Relaxed surfaces of Hg3ZnTe4 (I-42m)

Miller indices refer to the conventional cell with roughly a = 6.5 Å, c = 13.0 Å. A slab's termination, or an adsorbate's site, needn't be the most stable one. Unless it was free, the lattice is the bulk crystal's, which may come from another functional.

A (110) slab (9 Hg, 12 Te and 3 Zn atoms), relaxed in r2SCAN+rVV10:
24
Lattice="7.7536 0 0 -2.5709 7.3149 0 0 0 27.7073" pbc="T T F"
Te 1.528 4.15 6.762
Hg -0.8 4.366 7.874
Te 2.763 0.772 8.931
Zn 2.368 3.376 9.064
Te 4.776 4.738 9.361
Hg 0.349 0.209 9.97
Te 1.377 4.317 11.393
Hg 1.122 7.134 11.368
Hg 6.368 3.887 11.538
Te 6.281 1.015 11.792
Zn 7.627 0.081 13.854
Te 2.458 0.617 13.854
Hg 2.519 3.42 13.854
Te 5.031 4.758 13.854
Te 6.281 1.015 15.915
Hg 6.368 3.887 16.169
Te 1.377 4.317 16.314
Hg 1.122 7.134 16.34
Hg 0.349 0.209 17.737
Te 4.776 4.738 18.347
Zn 2.368 3.376 18.643
Te 2.763 0.772 18.776
Hg -0.8 4.366 19.834
Te 1.528 4.15 20.946

A (110) slab (15 Hg, 20 Te and 5 Zn atoms), relaxed in r2SCAN+rVV10 with the first 16 atoms held:
40
Lattice="7.7536 0 0 -2.5709 7.3149 0 0 0 34.5364" pbc="T T F"
Hg 0 0 13.959
Te 2.595 1.038 13.959
Zn 2.591 3.657 13.959
Te 5.064 4.523 13.959
Te 1.353 4.535 16.095
Hg 3.877 0 16.2
Hg -1.285 3.657 16.2
Te 6.515 0.877 16.306
Zn 0 0 18.442
Te 2.473 0.865 18.442
Hg 2.591 3.657 18.442
Te 5.186 4.695 18.442
Te 6.515 0.877 20.577
Hg 3.877 0 20.683
Hg -1.285 3.657 20.683
Te 1.353 4.535 20.788
Te 1.444 4.47 6.733
Te 6.7 0.747 6.972
Hg -0.922 3.407 7.687
Hg 1.663 7.055 7.687
Zn 7.739 0.01 9.246
Hg 2.494 3.726 9.204
Te 2.467 0.889 9.44
Te 5.162 4.692 9.44
Te 6.572 0.837 11.507
Hg -1.271 3.634 11.712
Te 1.4 4.502 11.744
Hg 1.333 7.309 11.712
Zn 2.602 3.65 22.919
Hg -2.528 7.285 22.917
Te 2.649 1.022 23.028
Te 5.097 4.477 23.028
Te 1.315 4.562 25.042
Te 6.508 0.882 25.297
Hg 3.804 0.045 25.473
Hg 6.401 3.711 25.473
Hg 2.94 3.411 26.962
Zn -2.225 7.07 26.967
Te 2.547 0.8 27.841
Te 5.272 4.647 27.841
